Relaxed structures from a DFT study of a free-standing (001) film of 6 cation layers cut from tetragonal (P42/nmc) ZrO2; indexed on a 3.6 × 3.6 × 5.2 Å cell, with 2 HF taken up on each face per 26 Å² cell

They can include metastable forms, forms that only their symmetry keeps from distorting, and reference structures, such as a clean host or a free molecule. Many lattices were held, and may come from another functional. Learned potentials proposed many of the starting structures, and made any amorphous part.

A film (4 F, 4 H, 24 O and 12 Zr atoms), relaxed in r2SCAN+rVV10:
44
Lattice="5.0837 0 0 0 5.0837 0 0 0 30.5" pbc="T T F"
H 2.024 3.142 7.018
O 1.374 3.779 7.343
H 4.606 0.043 7.45
O 0.729 1.24 7.66
O 3.969 4.45 7.781
F 3.265 2.001 7.908
Zr 2.182 0.247 8.526
Zr 0.019 2.806 8.674
O 1.306 4.073 9.907
F 3.653 0.907 10.023
O 1.132 1.5 10.216
O 3.978 3.477 10.385
Zr 2.493 2.538 11.375
Zr 0.012 5.015 11.399
O 3.816 1.345 12.446
O 1.254 3.724 12.48
O 1.237 1.17 12.854
O 3.84 3.904 12.903
Zr 5.052 2.518 13.949
Zr 2.531 5.077 13.966
O 3.775 1.234 15.029
O 1.289 3.811 15.042
O 1.227 1.288 15.45
O 3.84 3.752 15.475
Zr 0.004 5.066 16.514
Zr 2.516 2.515 16.562
O 3.908 1.304 17.588
O 1.175 3.76 17.643
O 1.34 1.247 18.041
O 3.734 3.809 18.022
Zr 5.015 2.546 19.092
Zr 2.539 5.031 19.127
O 3.475 1.433 20.109
O 1.505 3.666 20.282
F 0.905 1.104 20.468
O 4.078 3.84 20.592
Zr 2.811 2.558 21.824
Zr 0.253 4.717 21.97
F 2.008 0.717 22.58
O 4.457 1.421 22.714
O 1.246 3.266 22.839
H 0.05 2.059 23.044
O 3.785 3.911 23.156
H 3.15 4.562 23.482

A film (4 F, 4 H, 24 O and 12 Zr atoms), relaxed in r2SCAN+rVV10:
44
Lattice="5.0837 0 0 0 5.0837 0 0 0 29.9" pbc="T T F"
H 0.089 0.176 7.011
F 1.245 3.865 7.051
H 2.61 2.033 7.172
O 3.772 3.227 7.347
O 1.909 1.396 7.462
O 4.588 0.653 7.615
Zr 2.826 4.706 8.219
Zr 0.246 2.499 8.371
O 1.514 3.851 9.575
F 3.461 1.151 9.676
O 4.023 3.681 9.911
O 0.939 1.453 10.107
Zr 2.473 2.563 11.091
Zr 0 5.031 11.057
O 3.863 1.25 12.123
O 1.211 3.831 12.159
O 1.356 1.319 12.622
O 3.735 3.772 12.556
Zr 5.062 2.529 13.63
Zr 2.549 5.079 13.676
O 3.8 1.283 14.729
O 1.278 3.777 14.706
O 1.262 1.247 15.186
O 3.816 3.816 15.166
Zr 0.002 5.082 16.231
Zr 2.523 2.525 16.25
O 3.778 1.191 17.333
O 1.322 3.897 17.278
O 3.829 3.748 17.726
O 1.263 1.325 17.781
Zr 5.038 2.545 18.834
Zr 2.574 5.018 18.804
O 1.457 3.486 19.789
O 3.697 1.479 19.98
F 1.172 0.926 20.229
O 3.86 4.054 20.314
Zr 2.503 2.784 21.521
Zr 4.717 0.282 21.673
O 0.663 2.041 22.288
O 1.405 4.445 22.435
O 3.236 1.225 22.542
H 2.043 0.063 22.722
F 3.874 3.782 22.836
H 0.184 2.627 22.889

A film (4 F, 4 H, 24 O and 12 Zr atoms), relaxed in r2SCAN+rVV10:
44
Lattice="5.0837 0 0 0 5.0837 0 0 0 29.9" pbc="T T F"
H 2.178 2.254 6.999
H 0.273 4.795 7
F 4.104 0.964 7.447
F 3.431 3.506 7.449
O 1.583 1.639 7.45
O 0.869 4.181 7.451
Zr 2.466 0.032 8.574
Zr 5.071 2.573 8.574
O 1.041 1.16 9.823
O 3.588 1.421 9.814
O 1.412 3.702 9.824
O 3.948 3.963 9.815
Zr 5.029 0.012 11.127
Zr 2.511 2.557 11.126
O 1.443 1.331 12.407
O 3.983 1.254 12.406
O 3.558 3.795 12.407
O 1.015 3.873 12.408
Zr 2.499 0.025 13.67
Zr 5.047 2.559 13.67
O 1.017 1.285 14.945
O 3.559 1.296 14.946
O 1.45 3.828 14.946
O 3.992 3.838 14.945
Zr 5.052 0.012 16.223
Zr 2.513 2.57 16.223
O 1.46 1.266 17.489
O 4.002 1.32 17.489
O 1.027 3.805 17.49
O 3.568 3.863 17.49
Zr 2.526 0.041 18.767
Zr 5.067 2.547 18.767
O 3.6 1.189 20.076
O 1.058 1.4 20.076
O 3.999 3.723 20.069
O 1.457 3.95 20.07
Zr 2.527 2.602 21.321
Zr 5.068 5.073 21.32
F 1.628 0.98 22.44
F 4.169 1.611 22.44
O 0.907 3.502 22.451
O 3.449 4.172 22.451
H 0.289 2.91 22.901
H 2.831 4.765 22.9
